Relaxed structures from a DFT study of these cases:
- atomic F on the Si-terminated NiSi2(111) surface; 2.0 F atoms/nm²
- subsurface interstitial F under the Si-terminated NiSi2(111) surface; 2.0 F atoms/nm²
- inward diffusion of F at the Si-terminated NiSi2(111) surface; 2.0 F atoms/nm²
- outward diffusion of F at the Si-terminated NiSi2(111) surface; 2.0 F atoms/nm²
- the transition state for diffusion of F into the Si-terminated NiSi2(111) surface; 2.0 F atoms/nm²

They can include metastable forms, forms that only their symmetry keeps from distorting, and reference structures, such as a clean host or a free molecule. Many lattices were held, and may come from another functional. Learned potentials proposed many of the starting structures, and made any amorphous part.

A slab (1 F, 16 Ni and 32 Si atoms), relaxed in rev-vdW-DF2 with the first 16 atoms held:
49
Lattice="7.6835 0 0 -3.8417 6.6541 0 0 0 24.5" pbc="T T F"
Si 0 2.218 5.5
Si 3.842 2.218 5.5
Si -1.921 5.545 5.5
Si 1.921 5.545 5.5
Ni 1.921 1.109 6.284
Ni 5.763 1.109 6.284
Ni 0 4.436 6.284
Ni 3.842 4.436 6.284
Si 0 0 7.068
Si 3.842 0 7.068
Si -1.921 3.327 7.068
Si 1.921 3.327 7.068
Si 1.921 1.109 8.637
Si 5.763 1.109 8.637
Si 0 4.436 8.637
Si 3.842 4.436 8.637
Ni 3.862 0.007 9.397
Ni 7.662 0.012 9.449
Ni 1.933 3.32 9.448
Ni 5.767 3.306 9.397
Si -1.912 5.54 10.13
Si -0.002 2.241 10.272
Si 3.871 2.201 10.258
Si 1.9 5.535 10.272
Si 7.555 0.073 11.823
Si 1.964 3.301 11.799
Si -1.931 3.369 11.762
Si -0.041 6.641 11.762
Ni -2.102 5.649 12.336
Ni 3.863 2.205 12.594
Ni -0.025 2.289 12.655
Ni 1.847 5.53 12.655
Si 1.913 1.113 13.372
Si 5.764 1.108 13.402
Si 3.835 4.439 13.372
Si 0.425 4.19 13.765
F -1.095 5.07 14.012
Si 3.969 2.144 14.984
Si 0.147 2.138 15.143
Si 2.063 5.456 15.143
Ni 2.089 1.017 15.719
Ni 5.891 1.034 15.705
Ni 4.005 4.335 15.718
Si -1.722 5.429 15.804
Ni 0.264 4.283 16.185
Si 2.198 3.166 16.607
Si -3.76 6.606 16.565
Si -1.809 3.139 16.672
Si 0.218 6.65 16.673

A slab (1 F, 16 Ni and 32 Si atoms), relaxed in rev-vdW-DF2 with the first 16 atoms held:
49
Lattice="7.6835 0 0 -3.8417 6.6541 0 0 0 24.5" pbc="T T F"
Si 0 2.218 5.5
Si 3.842 2.218 5.5
Si -1.921 5.545 5.5
Si 1.921 5.545 5.5
Ni 1.921 1.109 6.284
Ni 5.763 1.109 6.284
Ni 0 4.436 6.284
Ni 3.842 4.436 6.284
Si 0 0 7.068
Si 3.842 0 7.068
Si -1.921 3.327 7.068
Si 1.921 3.327 7.068
Si 1.921 1.109 8.637
Si 5.763 1.109 8.637
Si 0 4.436 8.637
Si 3.842 4.436 8.637
Ni 3.842 0.007 9.445
Ni 1.929 3.339 9.415
Ni 5.754 3.339 9.415
Ni 3.842 6.617 9.423
Si 0 2.198 10.094
Si 3.841 2.236 10.245
Si -1.912 5.546 10.267
Si 1.912 5.546 10.267
Si 3.841 0.121 11.821
Si 1.921 3.328 11.777
Si 5.762 3.326 11.78
Si 3.842 6.586 11.812
Ni 0 2.116 12.305
Ni 3.84 2.297 12.623
Ni -1.903 5.562 12.671
Ni 1.902 5.567 12.67
Si 0.001 4.509 13.037
Si 1.902 1.153 13.425
Si 5.782 1.159 13.425
Si 3.839 4.495 13.434
F 0.019 3.254 14.271
Si 3.839 2.379 15.021
Si -1.799 5.678 15.126
Si 1.798 5.682 15.127
Ni 3.839 4.599 15.718
Ni 1.936 1.298 15.765
Ni 5.746 1.304 15.763
Si 0 2.454 15.945
Si -0.002 0.085 16.43
Ni 0.001 4.715 16.441
Si 3.842 0.298 16.644
Si -2.044 3.555 16.718
Si 2.044 3.551 16.723

A slab (1 F, 16 Ni and 32 Si atoms), relaxed in rev-vdW-DF2 with the first 16 atoms held:
49
Lattice="7.6835 0 0 -3.8417 6.6541 0 0 0 24.5" pbc="T T F"
Si 0 2.218 5.5
Si 3.842 2.218 5.5
Si -1.921 5.545 5.5
Si 1.921 5.545 5.5
Ni 1.921 1.109 6.284
Ni 5.763 1.109 6.284
Ni 0 4.436 6.284
Ni 3.842 4.436 6.284
Si 0 0 7.068
Si 3.842 0 7.068
Si -1.921 3.327 7.068
Si 1.921 3.327 7.068
Si 1.921 1.109 8.637
Si 5.763 1.109 8.637
Si 0 4.436 8.637
Si 3.842 4.436 8.637
Ni 0 0.04 9.412
Ni 3.842 0 9.41
Ni -1.886 3.307 9.413
Ni 1.886 3.307 9.412
Si 3.842 2.199 10.244
Si -1.904 5.555 10.244
Si 1.905 5.554 10.245
Si 0 2.218 10.268
F 3.841 4.436 11.035
Si 0.001 0.018 11.821
Si -1.904 3.317 11.821
Si 1.906 3.317 11.821
Si 0 6.653 11.792
Ni 0.001 2.217 12.656
Ni 3.843 2.172 12.652
Ni -1.881 5.566 12.652
Ni 1.883 5.567 12.652
Si 1.921 1.109 13.422
Si 5.765 1.109 13.422
Si 0.001 4.433 13.422
Si 3.842 4.435 13.412
Si 0.001 2.217 15.022
Si 3.842 2.201 15.007
Si -1.907 5.552 15.007
Si 1.908 5.552 15.008
Ni 3.842 4.435 15.734
Ni 1.92 1.109 15.756
Ni 5.765 1.109 15.757
Ni 0 4.432 15.757
Si 1.927 3.328 16.459
Si 5.757 3.328 16.46
Si 3.843 6.647 16.46
Si 0.001 6.653 16.481

A slab (1 F, 16 Ni and 32 Si atoms), relaxed in rev-vdW-DF2 with the first 16 atoms held:
49
Lattice="7.6835 0 0 -3.8417 6.6541 0 0 0 24.5" pbc="T T F"
Si 0 2.218 5.5
Si 3.842 2.218 5.5
Si -1.921 5.545 5.5
Si 1.921 5.545 5.5
Ni 1.921 1.109 6.284
Ni 5.763 1.109 6.284
Ni 0 4.436 6.284
Ni 3.842 4.436 6.284
Si 0 0 7.068
Si 3.842 0 7.068
Si -1.921 3.327 7.068
Si 1.921 3.327 7.068
Si 1.921 1.109 8.637
Si 5.763 1.109 8.637
Si 0 4.436 8.637
Si 3.842 4.436 8.637
Ni 3.815 0.021 9.381
Ni -1.91 3.309 9.443
Ni 1.924 3.326 9.423
Ni 3.828 6.638 9.477
Si 3.831 2.253 10.246
Si 0.023 2.237 10.254
Si -1.84 5.484 10.263
Si 1.851 5.545 10.284
Si 0.455 0.107 11.675
Si 3.847 0.154 11.684
Si -1.845 3.233 11.804
Si 1.817 3.28 11.849
Ni 3.796 2.259 12.619
Ni 1.402 5.443 12.649
Ni -0.059 2.002 12.699
Ni -1.528 5.44 12.669
F 3.548 5.444 12.654
Si 5.651 0.964 13.429
Si 1.991 1.015 13.454
Si 4.361 4.145 13.623
Si 0.017 4.1 13.658
Si 1.83 5.367 15.05
Si -0.029 2.04 15.112
Si 3.85 2.031 15.082
Si -1.857 5.431 15.111
Ni 5.746 0.928 15.794
Ni 1.918 0.976 15.76
Ni 3.82 4.287 15.757
Ni -0.054 4.251 15.944
Si 1.916 3.176 16.522
Si 3.835 6.488 16.481
Si 5.719 3.128 16.578
Si 0.005 6.492 16.588

A slab (1 F, 16 Ni and 32 Si atoms), relaxed in rev-vdW-DF2 with the first 16 atoms held:
49
Lattice="7.6835 0 0 -3.8417 6.6541 0 0 0 24.5" pbc="T T F"
Si 0 2.218 5.5
Si 3.842 2.218 5.5
Si -1.921 5.545 5.5
Si 1.921 5.545 5.5
Ni 1.921 1.109 6.284
Ni 5.763 1.109 6.284
Ni 0 4.436 6.284
Ni 3.842 4.436 6.284
Si 0 0 7.068
Si 3.842 0 7.068
Si -1.921 3.327 7.068
Si 1.921 3.327 7.068
Si 1.921 1.109 8.637
Si 5.763 1.109 8.637
Si 0 4.436 8.637
Si 3.842 4.436 8.637
Ni 1.997 3.371 9.33
Ni 5.737 3.314 9.516
Ni -0.032 6.636 9.468
Ni 3.817 6.639 9.516
Si -0.012 2.211 9.813
Si 3.825 2.153 10.304
Si 1.856 5.563 10.304
Si -1.979 5.512 10.357
F 0.652 2.599 11.454
Si 2.216 3.498 11.691
Si -0.167 6.558 11.883
Si 5.58 3.211 11.977
Si 3.649 6.556 11.977
Ni 3.594 2.101 12.757
Ni 1.696 5.391 12.757
Ni -2.064 5.463 12.758
Ni -0.398 1.99 13.086
Si 3.724 4.369 13.546
Si 5.429 0.917 13.6
Si 1.695 1.011 13.645
Si -0.198 4.292 13.645
Si 3.682 2.13 15.162
Si -2.019 5.489 15.152
Si 1.764 5.451 15.162
Si -0.125 2.147 15.312
Ni 3.716 4.364 15.826
Ni 5.607 1.02 15.916
Ni 1.803 1.023 15.98
Ni -0.134 4.378 15.98
Si 5.598 3.251 16.618
Si 3.693 6.551 16.618
Si 1.802 3.259 16.658
Si -0.133 6.578 16.683

A slab (1 F, 16 Ni and 32 Si atoms), relaxed in rev-vdW-DF2 with the first 16 atoms held:
49
Lattice="7.6835 0 0 -3.8417 6.6541 0 0 0 24.5" pbc="T T F"
Si 0 2.218 5.5
Si 3.842 2.218 5.5
Si -1.921 5.545 5.5
Si 1.921 5.545 5.5
Ni 1.921 1.109 6.284
Ni 5.763 1.109 6.284
Ni 0 4.436 6.284
Ni 3.842 4.436 6.284
Si 0 0 7.068
Si 3.842 0 7.068
Si -1.921 3.327 7.068
Si 1.921 3.327 7.068
Si 1.921 1.109 8.637
Si 5.763 1.109 8.637
Si 0 4.436 8.637
Si 3.842 4.436 8.637
Ni 3.842 0 9.437
Ni -1.922 3.328 9.413
Ni 1.923 3.328 9.413
Ni -3.842 6.653 9.413
Si 0 2.218 10.214
Si 3.842 2.226 10.237
Si -1.929 5.54 10.237
Si 1.929 5.541 10.237
Si 1.922 3.327 11.777
Si 5.759 3.328 11.777
Si 0 6.653 11.791
Si 3.84 6.65 11.777
Ni -0.003 2.216 12.556
Ni 3.84 2.252 12.593
Ni -1.952 5.527 12.592
Ni 1.95 5.526 12.592
Si 1.896 1.121 13.369
Si 5.783 1.12 13.37
Si -0.001 4.408 13.369
Si 3.841 4.435 13.418
F -0.003 6.652 14.363
Si -0.002 2.216 14.931
Si 3.84 2.315 15.004
Si -2.009 5.494 15.004
Si 2.005 5.494 15.003
Ni 1.857 1.143 15.734
Ni 5.823 1.143 15.736
Ni -0.002 4.363 15.734
Ni 3.839 4.434 15.825
Si -0.002 6.652 16.226
Si -0.002 0.011 16.485
Si -1.911 3.318 16.484
Si 1.907 3.318 16.484

A slab (1 F, 16 Ni and 32 Si atoms), relaxed in rev-vdW-DF2 with the first 16 atoms held:
49
Lattice="7.6835 0 0 -3.8417 6.6541 0 0 0 24.5" pbc="T T F"
Si 0 2.218 5.5
Si 3.842 2.218 5.5
Si -1.921 5.545 5.5
Si 1.921 5.545 5.5
Ni 1.921 1.109 6.284
Ni 5.763 1.109 6.284
Ni 0 4.436 6.284
Ni 3.842 4.436 6.284
Si 0 0 7.068
Si 3.842 0 7.068
Si -1.921 3.327 7.068
Si 1.921 3.327 7.068
Si 1.921 1.109 8.637
Si 5.763 1.109 8.637
Si 0 4.436 8.637
Si 3.842 4.436 8.637
Ni 3.841 0 9.418
Ni 1.923 3.329 9.421
Ni 5.759 3.329 9.42
Ni 3.842 6.651 9.421
Si -0.001 2.218 10.217
Si 3.842 2.217 10.222
Si -1.92 5.546 10.222
Si 1.919 5.546 10.222
Si 3.841 0.001 11.782
Si 1.925 3.33 11.781
Si 5.758 3.33 11.781
Si 3.841 6.65 11.781
Ni 0 2.218 12.557
Ni 3.842 2.213 12.578
Ni -1.916 5.548 12.577
Ni 1.915 5.549 12.578
Si 3.841 4.437 13.349
Si 1.919 1.111 13.35
Si 5.764 1.111 13.351
Si -0.001 4.434 13.35
Si -0.001 2.218 14.933
Si 3.84 2.227 14.973
Si -1.93 5.541 14.973
Si 1.924 5.542 14.974
Ni 1.917 1.111 15.651
Ni 5.764 1.112 15.651
Ni -0.003 4.432 15.65
Ni 3.838 4.438 15.663
Si -0.002 0.008 16.414
Si 3.84 0 16.436
Si -1.919 3.325 16.412
Si 1.913 3.325 16.414
F 0.005 6.648 18.069
